Relaxed crystal structures

SiC (Aem2), relaxed in HSE06:
{"group": "Aem2", "cell": {"a": 5.353, "b": 46.301, "c": 5.036}, "sites": [["Si", "8d", 0.3385, 0.0191, -0.0008], ["C", "8d", 0.3232, 0.0193, 0.3741], ["Si", "8d", 0.1607, 0.0513, 0.5007], ["C", "8d", 0.1675, 0.0514, 0.8749], ["Si", "8d", 0.3359, 0.0844, 0.0007], ["C", "8d", 0.332, 0.0844, 0.3767], ["Si", "8d", 0.166, 0.1175, 0.5], ["C", "8d", 0.1668, 0.1175, 0.8764], ["Si", "8d", 0.3337, 0.1506, 0], ["C", "8d", 0.3336, 0.1506, 0.3764], ["Si", "8d", 0.1665, 0.1838, 0.5], ["C", "8d", 0.1662, 0.1837, 0.8763], ["Si", "8d", 0.3334, 0.2169, 0], ["C", "8d", 0.3339, 0.2169, 0.3763], ["Si", "4c", 0.1666, 0.25, 0.5], ["C", "4c", 0.1661, 0.25, 0.8763]]}

Si7C5 (Pmc21), relaxed in HSE06:
{"group": "Pmc2_1", "cell": {"a": 3.11, "b": 17.056, "c": 5.188}, "sites": [["Si", "2b", 0.5, 0.0504, 0.839], ["Si", "2b", 0.5, 0.0843, 0.422], ["Si", "2a", 0, 0.1398, -0.0182], ["C", "2a", 0, 0.1402, 0.339], ["Si", "2a", 0, 0.2419, 0.4686], ["C", "2a", 0, 0.2416, 0.8387], ["Si", "2b", 0.5, 0.2927, -0.032], ["C", "2b", 0.5, 0.2929, 0.3411], ["Si", "2b", 0.5, 0.3968, 0.467], ["C", "2b", 0.5, 0.3967, 0.8411], ["Si", "2a", 0, 0.4481, -0.0329], ["C", "2a", 0, 0.448, 0.3412]]}

SiC (Ima2), relaxed in HSE06:
{"group": "Ima2", "cell": {"a": 58.543, "b": 5.326, "c": 5.052}, "sites": [["Si", "8c", 0.0162, 0.8933, 0.003], ["C", "8c", 0.0128, 0.9371, 0.3796], ["Si", "8c", 0.0397, 0.0934, 0.5022], ["C", "8c", 0.0411, 0.0759, 0.8753], ["Si", "8c", 0.0669, 0.9133, 0.0003], ["C", "8c", 0.066, 0.92, 0.3758], ["Si", "8c", 0.0926, 0.0848, 0.5002], ["C", "8c", 0.0929, 0.082, 0.8759], ["Si", "8c", 0.119, 0.9162, 0], ["C", "8c", 0.1188, 0.9171, 0.3757], ["Si", "8c", 0.1451, 0.0836, 0.5001], ["C", "8c", 0.1452, 0.0832, 0.8758], ["Si", "8c", 0.1714, 0.9166, 0], ["C", "8c", 0.1713, 0.9166, 0.3758], ["Si", "8c", 0.1976, 0.0834, 0.5001], ["C", "8c", 0.1976, 0.0835, 0.8758], ["Si", "8c", 0.2238, 0.9166, 0.0001], ["C", "8c", 0.2238, 0.9165, 0.3758], ["Si", "4b", 0.25, 0.0834, 0.5001], ["C", "4b", 0.25, 0.0835, 0.8759]]}

SiC (P-3m1), relaxed in HSE06:
{"group": "P-3m1", "cell": {"a": 3.078, "c": 15.344}, "sites": [["Si", "2c", 0, 0, 0.0776], ["C", "2d", "1/3", "2/3", 0.1191], ["Si", "2d", "1/3", "2/3", 0.2418], ["C", "2d", "2/3", "1/3", 0.2826], ["Si", "2d", "2/3", "1/3", 0.4053], ["C", "2c", 0, 0, 0.4475]]}

Si3C4 (P42/mnm), relaxed in HSE06:
{"group": "P4_2/mnm", "cell": {"a": 4.241, "c": 16.085}, "sites": [["C", "8j", 0.1363, 0.1363, 0.0489], ["Si", "8h", 0, 0.5, 0.1113], ["C", "8j", 0.236, 0.236, 0.3188], ["Si", "4e", 0, 0, 0.2454]]}

SiC (C2/c), relaxed in HSE06:
{"group": "C2/c", "cell": {"a": 61.991, "b": 5.345, "c": 5.062, "beta": 94.68}, "sites": [["Si", "8f", 0.0151, 0.1561, 0.0905], ["C", "8f", 0.0153, 0.1723, 0.4622], ["Si", "8f", 0.0388, 0.3388, 0.6134], ["C", "8f", 0.0388, 0.3338, 0.9856], ["Si", "8f", 0.0636, 0.1647, 0.1377], ["C", "8f", 0.0636, 0.1677, 0.5132], ["Si", "8f", 0.0884, 0.3337, 0.6619], ["C", "8f", 0.0884, 0.3334, 0.0377], ["Si", "8f", 0.1132, 0.1664, 0.1869], ["C", "8f", 0.1133, 0.1664, 0.5626], ["Si", "8f", 0.1381, 0.3334, 0.7116], ["C", "8f", 0.138, 0.3338, 0.0874], ["Si", "8f", 0.1629, 0.1667, 0.2364], ["C", "8f", 0.1629, 0.1661, 0.6121], ["Si", "8f", 0.1877, 0.3334, 0.7612], ["C", "8f", 0.1877, 0.3337, 0.137], ["Si", "8f", 0.2125, 0.1661, 0.2865], ["C", "8f", 0.2125, 0.1653, 0.6604], ["Si", "8f", 0.2368, 0.338, 0.8106], ["C", "8f", 0.2368, 0.336, 0.1852]]}

SiC (I4cm), relaxed in HSE06:
{"group": "I4cm", "cell": {"a": 6.045, "c": 5.038}, "sites": [["Si", "8c", 0.1461, 0.6461, 0], ["C", "8c", 0.153, 0.653, 0.3738]]}
